Relaxed structures: Si0.96875Sn0.03125/Si0.8125Ge0.1875 on Si0.4375Ge0.5625(001)

Each layer is strained to the substrate's lattice, and an alloy is one quasirandom cell.

Bulk Si0.96875Sn0.03125, strained in its (001) plane (Si0.96875Sn0.03125), relaxed in r2SCAN+rVV10:
{"group": "P-4m2", "cell": {"a": 7.856, "c": 10.792}, "sites": [["Si", "1a", 0, 0, 0], ["Si", "1b", 0.5, 0.5, 0], ["Si", "1d", 0, 0, 0.5], ["Si", "2g", 0, 0.5, 0.4995], ["Si", "2g", 0, 0.5, 0.9997], ["Si", "4j", 0, 0.2476, 0.1224], ["Si", "4j", 0, 0.2496, 0.6248], ["Si", "4k", 0.2353, 0.5, 0.366], ["Si", "4k", 0.2501, 0.5, 0.875], ["Si", "8l", 0.2475, 0.2478, 0.2474], ["Sn", "1c", 0.5, 0.5, 0.5]]}

A superlattice of the two layers (9 Ge, 86 Si and 1 Sn atoms), relaxed in r2SCAN:
96
Lattice="7.856 0 0 0 7.856 0 0 0 32.3917" pbc="T T T"
Si 0.01 3.931 0.701
Si 3.918 3.931 0.693
Si 3.94 7.852 0.672
Si 7.843 7.852 0.68
Si 5.89 0 2.036
Si 1.966 3.932 2.045
Si 5.89 3.927 2.032
Si 1.966 7.851 1.979
Si 1.965 1.93 3.335
Si 1.965 5.925 3.344
Si 5.891 1.964 3.379
Si 5.891 5.891 3.379
Si 0.023 1.941 4.694
Si 3.905 1.941 4.696
Si 0.021 5.914 4.697
Si 3.907 5.914 4.699
Si 0.118 3.927 5.974
Si 3.81 3.927 5.976
Si 0.002 0 6.08
Si 3.926 0 6.081
Si 1.964 0 7.426
Si 5.892 0 7.434
Si 1.964 3.928 7.419
Sn 5.892 3.927 7.427
Si 1.964 1.96 8.773
Si 1.964 5.895 8.773
Si 5.892 1.845 8.878
Si 5.892 6.011 8.878
Si 0.022 1.94 10.156
Si 3.906 1.941 10.156
Si 0.022 5.916 10.157
Si 3.906 5.916 10.157
Si 0.033 0.001 11.517
Si 3.895 0.001 11.517
Si 3.93 3.927 11.47
Si 7.855 3.927 11.47
Si 5.892 0 12.816
Si 1.964 3.926 12.809
Si 5.892 3.928 12.818
Si 1.964 0.002 12.877
Si 1.964 1.983 14.178
Si 5.893 1.961 14.16
Si 1.964 5.874 14.168
Si 5.893 5.896 14.159
Si 3.932 1.97 15.506
Si 7.853 1.97 15.509
Si 0.002 5.887 15.501
Si 3.926 5.887 15.498
Si 3.952 3.932 16.839
Si 7.832 3.932 16.843
Si 0.029 7.853 16.833
Si 3.899 7.853 16.829
Si 1.967 -0.001 18.206
Ge 1.967 3.928 18.208
Si 5.89 3.952 18.191
Ge 5.89 7.832 18.18
Si 1.967 1.939 19.575
Ge 5.889 1.988 19.576
Si 1.967 5.916 19.572
Si 5.889 5.87 19.564
Si 0.026 1.963 20.925
Si 3.903 1.963 20.939
Si 3.933 5.893 20.909
Si 7.852 5.893 20.895
Si 0.004 3.936 22.242
Si 7.852 7.848 22.243
Si 3.925 3.936 22.261
Si 3.932 7.848 22.262
Si 5.901 0 23.596
Si 5.902 3.928 23.596
Si 1.956 3.958 23.579
Si 1.955 7.827 23.579
Ge 1.937 1.968 24.932
Si 5.918 1.96 24.935
Si 1.937 5.889 24.931
Si 5.917 5.896 24.933
Ge 3.955 1.964 26.325
Si 7.831 1.964 26.321
Si 0.003 5.893 26.293
Ge 3.923 5.894 26.294
Si 7.832 3.937 27.641
Si 0.023 7.849 27.645
Si 3.95 3.938 27.685
Si 3.903 7.848 27.689
Ge 1.954 3.928 29.029
Si 5.9 3.96 29.008
Ge 5.9 7.824 29.018
Si 1.954 7.855 29.032
Si 1.957 1.941 30.399
Ge 5.897 1.996 30.392
Si 1.957 5.914 30.398
Si 5.898 5.862 30.401
Si 3.907 1.968 31.746
Si 3.929 5.887 31.728
Si 7.854 5.887 31.74
Si 0.02 1.968 31.758
